Relaxed structures from a DFT study of interstitial H in amorphous In-Zn oxide (In:Zn = 1:5)

They can include metastable forms and reference structures, such as a clean host or a free molecule. Learned potentials proposed many of the starting structures, and made any amorphous part.

A periodic cell (HIn12O78Zn60, charge +1), relaxed in HSE06:
151
Lattice="12.2385 0 0 0 12.2385 0 0 0 12.2385" pbc="T T T"
Zn 7.597 3.304 0.022
O 11.305 3.085 0.122
Zn 6.125 6.376 0.15
Zn 6.047 9.794 0.068
O 9.332 10.006 0.081
O 2.02 1.666 0.244
Zn 10.213 4.843 0.358
Zn 0.737 6.692 0.402
O 11.944 8.66 0.373
Zn 1.063 0.026 0.642
O 1.78 4.95 0.625
Zn 3.988 1.822 0.729
Zn 0.873 3.19 0.697
Zn 6.38 0.14 0.788
In 10.073 1.55 0.862
O 6.481 2.026 0.9
H 4.53 3.899 0.916
O 11.368 12.073 1.08
O 8.964 3.689 1.376
O 4.479 0.111 1.491
O 11.387 5.973 1.585
Zn 3.643 10.551 1.562
Zn 0.959 9.3 1.723
O 4.297 3.603 1.809
O 6.824 10.643 1.766
O 1.885 7.571 1.907
Zn 10.839 7.875 1.875
Zn 8.714 10.058 1.917
In 3.989 7.23 1.976
O 8.911 8.067 1.977
O 1.811 11 2.101
O 5.97 6.249 2.158
Zn 2.595 4.452 2.391
Zn 7.415 2.094 2.576
O 9.145 1.179 2.725
O 1.014 3.378 2.698
O 4.362 9.087 2.818
Zn 11.068 11.308 2.864
Zn 5.566 4.452 3.03
Zn 11.856 4.705 2.984
Zn 7.577 7.084 2.959
O 11.664 9.374 2.998
Zn 8.963 4.46 3.063
Zn 4.486 0.468 3.406
O 3.413 5.849 3.533
Zn 1.609 6.815 3.699
In 6.125 10.174 3.656
O 9.299 10.676 3.699
O 6.405 0.865 3.837
O 7.204 3.728 3.802
O 11.811 0.606 4.046
O 2.743 0.944 4.04
Zn 1.013 2 3.999
Zn 1.576 11.644 3.969
Zn 10.31 1.984 4.118
O 10.496 3.858 4.124
O 8.722 6.035 4.188
O 7.132 8.49 4.255
Zn 8.224 0.003 4.389
O 0.255 5.76 4.584
O 4.461 11.007 4.595
O 4.624 3.437 4.683
Zn 0.089 8.995 4.748
Zn 3.497 9.308 4.704
O 1.908 8.257 4.986
Zn 6.179 2.322 5.093
Zn 10.553 5.998 5.12
In 9.066 9.166 5.188
Zn 4.334 5.234 5.313
O 0.586 10.77 5.385
Zn 3.332 2.19 5.526
O 10.813 7.979 5.55
O 9.494 0.95 5.619
O 7.115 11.025 5.564
In 7.773 4.812 5.684
O 1.473 2.647 5.753
Zn 1.07 4.544 5.868
Zn 6.244 7.849 5.909
In 11.169 11.987 6.043
O 6.034 5.91 6.164
Zn 5.314 11.72 6.215
O 4.33 8.317 6.291
O 2.862 5.272 6.539
Zn 2.57 7.207 6.542
O 7.374 2.923 6.554
O 4.849 1.348 6.687
O 9.478 5.439 6.751
O 7.875 8.457 6.827
O 9.866 10.479 6.802
O 3.14 11.041 7.246
Zn 8.721 1.568 7.274
Zn 11.794 7.963 7.258
Zn 1.266 10.853 7.266
O 0.11 4.134 7.508
O 0.165 0.303 7.634
In 7.816 10.574 7.574
Zn 0.707 2.226 7.697
Zn 5.891 2.72 7.795
Zn 8.935 7.081 7.772
Zn 10.408 4.208 7.924
O 1.185 7.088 7.867
Zn 3.402 0.533 7.996
Zn 3.251 4.157 8.097
In 4.227 9.423 8.089
O 5.726 10.889 8.075
O 0.204 9.603 8.224
O 2.675 2.269 8.28
Zn 5.814 6.125 8.256
O 9.866 2.461 8.523
O 5.122 4.359 8.546
O 7.975 0.192 8.637
O 10.462 7.786 8.703
Zn 10.48 9.792 8.7
O 7.598 6.425 9.019
In 0.715 5.434 9.088
O 5.218 7.844 9.159
O 8.293 9.668 9.42
Zn 1.139 8.458 9.493
In 5.89 0.119 9.619
O 6.416 2.126 9.603
Zn 12.172 0.068 9.705
O 11.035 4.962 9.708
O 2.904 9.203 9.695
O 2.362 4.5 9.823
Zn 7.088 8.208 9.777
O 0.349 1.975 9.864
Zn 8.447 1.994 9.881
O 3.778 0.264 9.975
O 10.725 11.094 10.118
Zn 10.972 3.065 10.345
In 2.393 2.178 10.394
Zn 5.489 3.671 10.388
Zn 8.284 5.321 10.399
Zn 10.862 6.869 10.376
O 0.605 6.968 10.639
Zn 2.902 10.887 10.79
In 8.715 11.272 10.751
O 8.966 3.613 10.867
Zn 4.068 8.125 10.863
O 1.058 11.326 11.149
O 6.607 11.413 11.304
O 3.99 3.146 11.447
O 8.922 0.943 11.516
O 6.596 4.819 11.465
Zn 3.127 5.048 11.505
O 9.452 6.444 11.603
O 6.822 8.105 11.768
Zn 11.378 10.376 11.881
O 4.126 6.656 12.129
O 4.1 9.78 12.067
Zn 8.762 8.115 12.234

A periodic cell (HIn12O78Zn60, charge +1), relaxed in r2SCAN:
151
Lattice="12.2385 0 0 0 12.2385 0 0 0 12.2385" pbc="T T T"
Zn 6.134 6.438 0.022
O 9.235 10.119 0.038
O 2.121 1.609 0.221
O 11.356 2.835 0.226
Zn 10.322 4.832 0.209
O 11.783 8.652 0.25
Zn 0.889 6.521 0.457
Zn 6.322 0.21 0.669
Zn 4.146 2.021 0.696
O 1.864 4.775 0.654
Zn 1.145 12.222 0.657
O 6.52 2.116 0.809
Zn 0.91 2.99 0.812
In 10.072 1.406 0.945
O 11.42 11.967 1.113
O 9.014 3.825 1.324
O 4.487 0.207 1.503
O 11.465 5.934 1.537
Zn 0.949 9.264 1.631
Zn 3.698 10.636 1.561
O 6.81 10.734 1.708
Zn 10.816 7.794 1.84
In 3.999 7.211 1.946
O 1.879 7.529 1.879
O 8.905 8.113 1.94
Zn 8.694 10.129 1.897
O 5.996 6.255 2.032
O 1.85 10.946 2.136
O 4.263 3.096 2.394
Zn 2.669 4.196 2.457
Zn 7.319 2.11 2.551
Zn 5.583 4.449 2.635
O 9.03 1.213 2.76
O 0.969 3.289 2.775
O 4.368 9.075 2.782
Zn 7.53 7.165 2.904
O 11.697 9.265 2.938
Zn 11.199 11.221 2.926
Zn 8.872 4.543 3.007
Zn 11.807 4.626 2.964
Zn 4.382 1.133 3.249
O 3.473 5.73 3.499
In 6.03 10.347 3.608
Zn 1.623 6.689 3.661
O 9.342 10.684 3.67
O 6.313 0.918 3.83
O 7.049 3.79 3.762
O 11.639 0.613 4.035
Zn 0.903 1.848 4.039
O 10.373 3.907 4.128
Zn 2.119 11.476 4.109
Zn 10.222 2.029 4.164
O 8.678 6.113 4.16
O 7.066 8.583 4.173
O 2.738 1.06 4.268
Zn 8.226 0.005 4.372
O 0.214 5.721 4.546
O 4.261 10.984 4.61
Zn 0.165 8.972 4.701
Zn 3.545 9.162 4.651
O 1.933 8.146 4.927
Zn 6.227 2.334 5.101
Zn 10.532 6.023 5.065
In 9.094 9.112 5.085
Zn 4.324 5.1 5.272
O 0.688 10.772 5.284
O 10.876 7.968 5.539
O 7.044 11.065 5.492
O 9.443 0.95 5.652
O 4.617 3.22 5.653
In 7.743 4.861 5.652
O 1.056 2.656 5.817
Zn 6.267 7.843 5.822
Zn 2.975 2.292 5.858
Zn 0.901 4.58 5.953
In 11.171 11.972 5.992
O 5.989 5.917 6.119
Zn 5.213 11.647 6.221
O 4.346 8.245 6.261
O 7.449 2.961 6.548
O 2.758 5.218 6.47
Zn 2.611 7.154 6.508
O 9.487 5.472 6.732
O 7.944 8.388 6.739
O 9.891 10.429 6.739
Zn 11.838 7.981 7.248
Zn 1.276 10.85 7.196
O 3.153 11.009 7.24
O 5.19 0.989 7.349
Zn 8.663 1.522 7.316
In 7.833 10.52 7.479
O 0.155 0.261 7.613
Zn 5.822 2.83 7.686
Zn 10.283 4.069 7.703
O 12.204 4.308 7.707
Zn 0.583 2.232 7.768
Zn 9.051 7.134 7.83
O 1.272 7.18 7.888
Zn 3.349 0.497 8.014
O 2.646 2.289 8.061
Zn 3.25 4.22 8.083
In 4.235 9.349 8.065
O 5.81 10.671 8.088
Zn 5.832 6.148 8.21
O 0.191 9.647 8.209
O 9.94 2.438 8.532
O 8.034 0.128 8.601
O 5.105 4.419 8.567
Zn 10.465 9.75 8.699
O 10.646 7.658 8.827
O 7.627 6.473 8.958
In 0.734 5.599 9.173
O 5.205 7.785 9.181
O 8.409 9.611 9.344
In 5.895 0.224 9.354
Zn 1.21 8.598 9.475
O 6.557 2.236 9.57
Zn 7.072 8.263 9.707
O 2.964 9.287 9.713
Zn 0.014 12.192 9.669
O 0.415 1.892 9.81
O 2.35 4.472 9.816
Zn 8.467 2.15 9.902
O 3.741 0.342 9.976
O 10.729 11.092 10.1
In 2.461 2.162 10.36
Zn 11.033 2.852 10.425
Zn 5.594 3.722 10.366
Zn 8.393 5.484 10.376
In 8.676 11.359 10.621
O 11.745 4.761 10.732
O 0.858 7.104 10.716
O 9.176 3.784 10.801
Zn 11.146 7.477 10.818
Zn 2.969 10.958 10.822
Zn 4.047 8.144 10.873
O 1.081 11.273 11.161
O 6.567 11.522 11.165
H 0.273 4.55 11.291
O 9.011 1.03 11.449
O 4.069 3.17 11.379
O 6.731 4.89 11.4
Zn 3.219 4.976 11.511
O 9.578 6.604 11.523
O 6.815 8.179 11.703
Zn 11.283 10.473 11.92
O 4.121 6.645 12.096
O 4.119 9.814 12.078
Zn 7.712 3.383 12.215
Zn 8.737 8.204 12.187
Zn 6.07 9.896 12.214

A periodic cell (HIn12O78Zn60, charge +1), relaxed in HSE06:
151
Lattice="12.2385 0 0 0 12.2385 0 0 0 12.2385" pbc="T T T"
Zn 6.118 6.434 0.024
O 9.215 10.123 0.038
O 2.103 1.613 0.209
O 11.342 2.83 0.236
Zn 10.315 4.842 0.217
O 11.777 8.655 0.244
Zn 0.885 6.516 0.466
Zn 1.148 12.21 0.642
Zn 6.309 0.213 0.664
Zn 4.116 2.018 0.691
O 1.861 4.769 0.653
O 6.543 2.111 0.812
Zn 0.897 2.992 0.818
In 10.079 1.381 0.918
O 11.421 11.962 1.111
O 8.994 3.877 1.323
O 4.481 0.21 1.497
O 11.468 5.935 1.545
Zn 0.947 9.255 1.632
Zn 3.709 10.627 1.564
O 6.791 10.729 1.725
Zn 10.812 7.799 1.83
In 3.993 7.199 1.949
O 1.883 7.524 1.882
O 8.899 8.107 1.935
Zn 8.673 10.115 1.901
O 5.987 6.256 2.032
O 1.857 10.938 2.126
O 4.268 3.097 2.379
Zn 2.674 4.194 2.454
Zn 7.337 2.104 2.55
Zn 5.599 4.44 2.618
O 9.055 1.218 2.727
O 0.974 3.291 2.778
O 4.371 9.051 2.785
Zn 7.531 7.162 2.914
O 11.696 9.27 2.932
Zn 11.198 11.226 2.929
Zn 8.882 4.526 3.03
Zn 11.812 4.626 2.98
Zn 4.396 1.137 3.241
O 3.47 5.731 3.497
In 6.025 10.32 3.615
Zn 1.629 6.691 3.673
O 9.336 10.679 3.671
O 6.33 0.929 3.84
O 7.052 3.792 3.762
O 11.652 0.613 4.045
Zn 0.916 1.858 4.051
O 10.38 3.894 4.132
Zn 2.115 11.482 4.094
Zn 10.224 2.015 4.151
O 8.672 6.106 4.169
O 7.073 8.583 4.181
O 2.748 1.056 4.268
Zn 8.22 0 4.376
O 0.206 5.729 4.556
O 4.268 10.966 4.601
Zn 0.156 8.981 4.696
Zn 3.555 9.142 4.658
O 1.925 8.151 4.934
Zn 6.233 2.361 5.093
Zn 10.522 6.045 5.07
In 9.088 9.139 5.104
Zn 4.326 5.105 5.289
O 0.682 10.779 5.277
O 10.862 7.991 5.543
O 7.041 11.048 5.489
O 9.446 0.942 5.643
O 4.615 3.225 5.643
In 7.744 4.87 5.657
O 1.069 2.667 5.822
Zn 6.272 7.847 5.832
Zn 2.982 2.287 5.856
Zn 0.906 4.588 5.965
In 11.172 11.977 5.991
O 6.002 5.922 6.122
Zn 5.216 11.641 6.216
O 4.344 8.246 6.279
O 7.455 2.978 6.542
O 2.763 5.229 6.48
Zn 2.598 7.16 6.518
O 9.479 5.476 6.733
O 7.944 8.41 6.744
O 9.883 10.451 6.736
Zn 1.275 10.851 7.182
O 3.154 11.004 7.248
O 5.197 0.985 7.344
Zn 8.671 1.526 7.305
Zn 11.829 7.981 7.261
In 7.828 10.529 7.484
O 0.148 0.259 7.603
Zn 5.84 2.823 7.689
Zn 10.295 4.075 7.694
O 12.208 4.316 7.717
Zn 0.596 2.227 7.77
Zn 9.041 7.141 7.829
O 1.256 7.166 7.894
Zn 3.374 0.488 8.03
O 2.652 2.278 8.065
Zn 3.257 4.209 8.086
In 4.242 9.357 8.069
O 5.809 10.675 8.092
Zn 5.837 6.14 8.225
O 0.197 9.646 8.202
O 9.931 2.447 8.521
O 8.03 0.128 8.591
O 5.111 4.41 8.566
Zn 10.466 9.767 8.69
O 10.628 7.685 8.826
O 7.63 6.474 8.963
In 0.743 5.592 9.181
O 5.204 7.791 9.174
O 8.395 9.627 9.339
In 5.907 0.223 9.351
Zn 1.219 8.59 9.465
O 6.561 2.223 9.568
Zn 7.071 8.262 9.703
O 2.971 9.278 9.704
Zn 0.011 12.188 9.668
O 0.42 1.889 9.811
O 2.35 4.473 9.81
Zn 8.474 2.145 9.898
O 3.757 0.345 9.983
O 10.723 11.089 10.104
In 2.458 2.153 10.355
Zn 11.035 2.858 10.433
Zn 5.593 3.703 10.363
Zn 8.382 5.486 10.395
In 8.674 11.352 10.617
O 11.748 4.76 10.731
O 0.846 7.098 10.71
O 9.168 3.778 10.797
Zn 11.139 7.472 10.81
Zn 2.977 10.951 10.81
Zn 4.061 8.148 10.875
O 1.093 11.277 11.147
O 6.573 11.528 11.162
H 0.268 4.556 11.294
O 9.036 1.013 11.429
O 4.057 3.159 11.366
O 6.714 4.888 11.396
Zn 3.21 4.966 11.513
O 9.575 6.61 11.523
O 6.804 8.176 11.696
Zn 11.261 10.47 11.924
O 4.109 6.645 12.105
O 4.128 9.819 12.074
Zn 7.716 3.399 12.222
Zn 8.72 8.203 12.192
Zn 6.078 9.902 12.212

A periodic cell (HIn12O78Zn60, charge +1), relaxed in r2SCAN:
151
Lattice="12.2385 0 0 0 12.2385 0 0 0 12.2385" pbc="T T T"
Zn 7.576 3.366 0.026
Zn 6.069 9.886 0.001
O 11.309 3.052 0.12
Zn 6.104 6.475 0.051
O 9.385 10.044 0.067
O 2.08 1.709 0.241
Zn 10.125 4.741 0.236
Zn 1.171 7.069 0.192
O 12.089 8.681 0.417
Zn 1.158 0.07 0.711
Zn 6.358 0.206 0.668
Zn 4.142 2.034 0.713
Zn 0.885 3.165 0.68
O 1.723 5.01 0.718
In 10.1 1.503 0.926
O 6.445 2.108 0.887
O 11.443 12.061 1.118
H 0.003 5.615 1.292
O 8.937 3.681 1.426
O 4.507 0.212 1.476
Zn 3.726 10.655 1.564
O 11.357 5.804 1.682
O 6.844 10.722 1.714
Zn 10.909 7.922 1.829
Zn 1.052 9.397 1.835
O 1.937 7.602 1.93
Zn 8.725 10.112 1.892
In 4.042 7.221 2.013
O 8.992 8.082 1.972
O 6.018 6.257 2.064
O 1.923 11.063 2.21
O 4.221 3.14 2.398
Zn 2.629 4.239 2.447
Zn 7.392 2.104 2.569
O 0.954 3.242 2.695
Zn 5.586 4.439 2.662
O 9.086 1.181 2.769
O 4.396 9.105 2.802
Zn 7.578 7.159 2.922
Zn 11.163 11.291 2.913
O 11.709 9.355 3.019
Zn 8.848 4.519 3.067
Zn 4.448 1.157 3.208
Zn 11.78 4.436 3.171
O 3.477 5.735 3.526
In 6.06 10.369 3.628
Zn 1.623 6.691 3.666
O 9.329 10.688 3.67
O 6.348 0.897 3.83
O 7.037 3.775 3.797
Zn 0.986 1.772 3.954
O 11.668 0.61 4.063
O 2.831 1.054 4.231
Zn 10.231 1.982 4.212
O 10.297 3.863 4.243
O 8.687 6.095 4.189
O 7.078 8.583 4.166
Zn 2.22 11.474 4.204
Zn 8.245 0 4.4
O 0.225 5.7 4.54
Zn 3.572 9.144 4.679
O 4.292 10.959 4.671
Zn 0.184 9.019 4.766
O 1.942 8.145 4.931
Zn 6.266 2.3 5.124
Zn 10.537 6.019 5.124
In 9.095 9.131 5.095
Zn 4.378 5.095 5.288
O 0.755 10.798 5.341
O 10.873 7.97 5.501
O 7.065 11.061 5.519
O 9.463 0.914 5.696
O 1.162 2.592 5.71
O 4.677 3.218 5.676
In 7.778 4.827 5.702
Zn 3.053 2.276 5.811
Zn 6.264 7.848 5.816
Zn 0.996 4.516 5.873
In 11.209 11.96 6.015
O 6.027 5.922 6.144
O 4.346 8.229 6.299
Zn 5.247 11.636 6.265
O 2.81 5.208 6.469
Zn 2.61 7.136 6.511
O 7.474 2.93 6.571
O 7.908 8.432 6.741
O 9.908 10.427 6.746
O 9.499 5.473 6.77
Zn 11.823 7.951 7.211
Zn 1.298 10.869 7.265
O 3.173 11.017 7.288
O 5.218 0.983 7.38
Zn 8.75 1.563 7.362
O 0.074 4.163 7.537
In 7.859 10.546 7.516
O 0.162 0.277 7.653
Zn 0.611 2.223 7.705
Zn 5.878 2.809 7.732
O 1.232 7.105 7.848
Zn 8.963 7.129 7.763
Zn 3.382 0.512 8.042
Zn 10.385 4.266 7.987
O 2.659 2.285 8.082
Zn 3.292 4.184 8.071
In 4.234 9.351 8.098
O 5.824 10.662 8.122
Zn 5.824 6.159 8.226
O 0.198 9.613 8.165
O 8.063 0.143 8.647
O 9.907 2.499 8.614
O 5.133 4.413 8.575
O 10.533 7.744 8.691
Zn 10.49 9.768 8.705
O 7.614 6.477 8.995
In 0.767 5.442 9.076
O 5.208 7.796 9.222
In 5.92 0.206 9.393
Zn 1.172 8.516 9.41
O 8.405 9.624 9.384
O 6.536 2.222 9.639
Zn 12.218 0.045 9.721
Zn 7.083 8.274 9.741
O 2.909 9.247 9.729
O 0.417 1.954 9.835
O 2.39 4.465 9.836
O 11.11 4.959 9.794
O 3.746 0.337 10.014
Zn 8.473 2.085 9.964
O 10.772 11.085 10.119
Zn 11.053 3.028 10.34
In 2.464 2.167 10.367
Zn 5.543 3.719 10.382
Zn 8.287 5.397 10.378
Zn 10.906 6.871 10.388
O 0.683 7.039 10.589
In 8.727 11.313 10.687
Zn 2.937 10.946 10.825
O 9.009 3.729 10.943
Zn 4.06 8.159 10.885
O 1.077 11.33 11.219
O 6.598 11.488 11.192
O 4.029 3.218 11.433
O 8.952 0.973 11.544
O 6.627 4.901 11.453
Zn 3.136 4.992 11.584
O 9.502 6.486 11.628
O 6.854 8.183 11.747
Zn 11.441 10.416 11.902
O 4.065 6.68 12.142
O 4.118 9.817 12.08
Zn 8.794 8.168 12.212

A periodic cell (HIn12O78Zn60, charge +1), relaxed in HSE06:
151
Lattice="12.2385 0 0 0 12.2385 0 0 0 12.2385" pbc="T T T"
Zn 7.579 3.375 0.03
O 11.302 3.035 0.122
Zn 6.088 6.468 0.051
O 9.366 10.046 0.067
O 2.07 1.712 0.228
Zn 10.121 4.733 0.236
Zn 1.151 7.065 0.198
O 12.079 8.679 0.417
Zn 1.16 0.059 0.696
Zn 6.342 0.204 0.666
Zn 4.124 2.035 0.706
Zn 0.875 3.16 0.69
O 1.715 5.006 0.719
In 10.103 1.487 0.902
O 6.458 2.102 0.887
O 11.443 12.059 1.116
H 0.008 5.596 1.297
O 8.926 3.699 1.424
O 4.5 0.215 1.473
Zn 3.736 10.647 1.569
O 11.369 5.797 1.681
O 6.823 10.713 1.731
Zn 10.902 7.926 1.831
Zn 1.046 9.386 1.838
O 1.938 7.597 1.931
Zn 8.704 10.099 1.897
In 4.032 7.211 2.011
O 8.984 8.075 1.965
O 6.008 6.26 2.061
O 1.928 11.05 2.199
O 4.228 3.142 2.383
Zn 2.635 4.236 2.444
Zn 7.407 2.099 2.563
Zn 5.6 4.433 2.647
O 9.107 1.184 2.739
O 0.96 3.245 2.7
O 4.399 9.079 2.806
Zn 7.577 7.156 2.933
Zn 11.161 11.301 2.917
O 11.704 9.359 3.015
Zn 8.861 4.497 3.083
Zn 4.46 1.16 3.203
Zn 11.793 4.445 3.183
O 3.475 5.736 3.521
In 6.055 10.338 3.636
Zn 1.632 6.696 3.677
O 9.321 10.684 3.672
O 6.365 0.913 3.84
O 7.043 3.781 3.795
Zn 0.995 1.784 3.969
O 11.678 0.61 4.075
O 2.839 1.05 4.232
Zn 10.23 1.968 4.2
O 10.312 3.849 4.238
O 8.684 6.084 4.191
O 7.086 8.581 4.177
Zn 2.218 11.476 4.188
Zn 8.238 12.233 4.404
O 0.22 5.709 4.55
Zn 3.582 9.124 4.686
O 4.297 10.942 4.661
Zn 0.175 9.028 4.762
O 1.934 8.152 4.938
Zn 6.273 2.331 5.116
Zn 10.528 6.038 5.123
In 9.09 9.157 5.114
Zn 4.379 5.101 5.309
O 0.748 10.806 5.334
O 10.86 7.992 5.507
O 7.059 11.045 5.516
O 9.464 0.909 5.688
O 1.177 2.606 5.715
O 4.676 3.224 5.669
In 7.782 4.839 5.704
Zn 3.062 2.269 5.81
Zn 6.272 7.852 5.83
Zn 1 4.526 5.887
In 11.209 11.968 6.015
O 6.041 5.927 6.147
O 4.345 8.232 6.316
Zn 5.247 11.631 6.261
O 2.814 5.22 6.48
Zn 2.596 7.144 6.52
O 7.478 2.951 6.566
O 7.913 8.451 6.747
O 9.9 10.45 6.744
O 9.495 5.478 6.768
Zn 11.809 7.955 7.225
Zn 1.295 10.869 7.249
O 3.172 11.013 7.296
O 5.223 0.979 7.375
Zn 8.753 1.571 7.351
O 0.082 4.165 7.548
In 7.854 10.556 7.521
O 0.156 0.276 7.643
Zn 0.626 2.223 7.708
Zn 5.889 2.805 7.733
Zn 8.959 7.132 7.766
O 1.214 7.096 7.85
Zn 10.395 4.268 7.982
Zn 3.405 0.502 8.062
O 2.668 2.276 8.089
Zn 3.29 4.178 8.077
In 4.241 9.36 8.101
O 5.823 10.668 8.126
Zn 5.829 6.152 8.239
O 0.2 9.614 8.162
O 8.056 0.145 8.634
O 9.902 2.505 8.606
O 5.132 4.408 8.572
O 10.521 7.76 8.698
Zn 10.49 9.783 8.7
O 7.618 6.478 8.998
In 0.765 5.444 9.081
O 5.208 7.804 9.213
In 5.933 0.207 9.39
Zn 1.181 8.512 9.401
O 8.393 9.642 9.38
O 6.537 2.213 9.636
Zn 12.218 0.04 9.718
Zn 7.082 8.275 9.734
O 2.918 9.243 9.719
O 0.424 1.949 9.836
O 2.377 4.467 9.831
O 11.116 4.963 9.79
O 3.76 0.34 10.023
Zn 8.478 2.084 9.96
O 10.765 11.085 10.125
Zn 11.056 3.032 10.335
In 2.461 2.162 10.363
Zn 5.539 3.707 10.378
Zn 8.284 5.407 10.4
Zn 10.911 6.872 10.383
O 0.686 7.039 10.586
In 8.726 11.308 10.688
Zn 2.943 10.94 10.817
O 9.009 3.727 10.94
Zn 4.072 8.163 10.883
O 1.084 11.326 11.209
O 6.604 11.493 11.189
O 4.015 3.214 11.418
O 6.618 4.896 11.449
O 8.968 0.962 11.527
Zn 3.119 4.987 11.581
O 9.51 6.491 11.627
O 6.843 8.178 11.737
Zn 11.427 10.418 11.908
O 4.054 6.681 12.146
O 4.125 9.819 12.078
Zn 8.777 8.163 12.214
Zn 6.076 9.888 12.236

A periodic cell (HIn12O78Zn60, charge -1), relaxed in r2SCAN:
151
Lattice="12.2385 0 0 0 12.2385 0 0 0 12.2385" pbc="T T T"
Zn 7.605 3.383 0.011
O 11.336 3.077 0.133
Zn 6.134 6.471 0.077
O 9.333 10.095 0.052
O 2.07 1.667 0.252
Zn 10.22 4.848 0.316
Zn 0.857 6.587 0.431
O 11.99 8.725 0.36
Zn 1.123 0.042 0.685
Zn 6.299 0.212 0.674
Zn 0.91 3.162 0.705
O 1.884 4.867 0.688
Zn 4.08 2.016 0.828
In 10.094 1.558 0.912
O 6.461 2.118 0.882
O 11.411 12.085 1.106
H 4.511 4.74 1.17
O 8.967 3.721 1.381
O 4.489 0.136 1.515
O 11.434 5.96 1.536
Zn 3.697 10.585 1.589
Zn 1.032 9.279 1.725
O 6.852 10.72 1.695
Zn 10.899 7.877 1.815
O 1.926 7.521 1.915
Zn 8.741 10.146 1.895
In 4.05 7.148 1.985
O 8.989 8.147 1.973
O 6.09 6.399 2.068
O 1.85 10.996 2.164
Zn 2.766 4.181 2.431
Zn 5.548 4.34 2.407
Zn 7.374 2.076 2.567
O 4.176 2.834 2.648
O 0.984 3.316 2.711
O 9.11 1.228 2.767
O 4.365 9.073 2.804
Zn 11.854 4.669 2.948
Zn 7.613 7.184 2.92
Zn 11.162 11.267 2.883
O 11.722 9.339 3.003
Zn 8.852 4.498 3.052
Zn 4.382 0.918 3.33
O 3.464 5.73 3.578
In 6.092 10.311 3.595
O 6.967 3.809 3.69
Zn 1.672 6.711 3.689
O 9.35 10.717 3.679
O 6.392 0.874 3.859
O 11.735 0.585 4.05
Zn 0.985 1.883 3.951
O 10.421 3.906 4.094
Zn 1.799 11.493 4.093
Zn 10.316 2.024 4.163
O 8.697 6.076 4.18
O 7.124 8.586 4.204
O 2.715 0.904 4.333
Zn 8.256 0.037 4.407
O 0.237 5.748 4.544
Zn 3.54 9.257 4.685
O 4.431 10.99 4.652
Zn 0.133 8.931 4.752
Zn 6.179 2.385 5.009
O 1.943 8.194 4.96
Zn 10.549 5.98 5.093
In 9.091 9.166 5.128
Zn 4.352 5.095 5.267
O 0.614 10.719 5.404
O 7.161 11.046 5.541
O 10.84 7.948 5.559
O 9.505 0.982 5.661
O 1.149 2.632 5.726
In 7.751 4.85 5.672
Zn 3.029 2.221 5.82
O 4.636 3.222 5.754
Zn 6.254 7.86 5.832
Zn 0.995 4.556 5.87
In 11.185 11.981 6.029
O 6.011 5.927 6.142
Zn 5.345 11.661 6.233
O 4.343 8.264 6.272
O 7.441 2.939 6.487
O 2.81 5.237 6.497
Zn 2.606 7.164 6.53
O 9.498 5.444 6.746
O 7.905 8.425 6.769
O 9.912 10.442 6.779
Zn 8.722 1.601 7.318
Zn 11.839 7.943 7.265
Zn 1.254 10.823 7.305
O 3.123 10.988 7.25
O 5.199 0.973 7.366
In 7.862 10.545 7.54
O 0.116 4.2 7.565
O 0.166 0.284 7.655
Zn 0.61 2.244 7.718
Zn 5.845 2.818 7.667
Zn 8.974 7.102 7.746
O 1.253 7.113 7.913
Zn 3.358 0.478 7.999
Zn 10.421 4.285 7.988
O 2.656 2.269 8.073
Zn 3.288 4.178 8.075
In 4.22 9.367 8.079
O 5.815 10.676 8.113
Zn 5.814 6.157 8.229
O 0.193 9.589 8.273
O 8.059 0.165 8.621
O 9.91 2.508 8.56
O 5.136 4.41 8.576
O 10.513 7.738 8.711
Zn 10.477 9.764 8.74
O 7.618 6.464 8.976
In 0.817 5.433 9.156
O 5.212 7.814 9.177
In 5.9 0.23 9.376
O 8.399 9.64 9.401
Zn 1.15 8.475 9.549
O 6.554 2.233 9.574
Zn 12.211 0.066 9.716
Zn 7.086 8.258 9.727
O 2.896 9.254 9.712
O 0.406 1.983 9.838
O 11.114 4.976 9.787
Zn 8.484 2.107 9.924
O 2.458 4.442 9.88
O 3.732 0.313 9.966
O 10.741 11.131 10.114
In 2.469 2.15 10.375
Zn 11.036 3.065 10.368
Zn 5.564 3.696 10.379
Zn 8.318 5.401 10.373
Zn 10.925 6.89 10.424
O 0.67 6.969 10.702
In 8.698 11.354 10.683
Zn 2.933 10.948 10.819
O 9.043 3.725 10.917
Zn 4.03 8.174 10.866
O 1.069 11.347 11.177
O 6.573 11.524 11.183
O 4.088 3.062 11.417
O 6.654 4.908 11.414
O 8.953 1.011 11.525
O 9.471 6.516 11.61
Zn 3.342 4.932 11.651
O 6.864 8.201 11.713
Zn 11.386 10.431 11.891
O 4.13 6.732 12.078
O 4.115 9.851 12.058
Zn 8.787 8.201 12.214
Zn 6.064 9.888 12.216
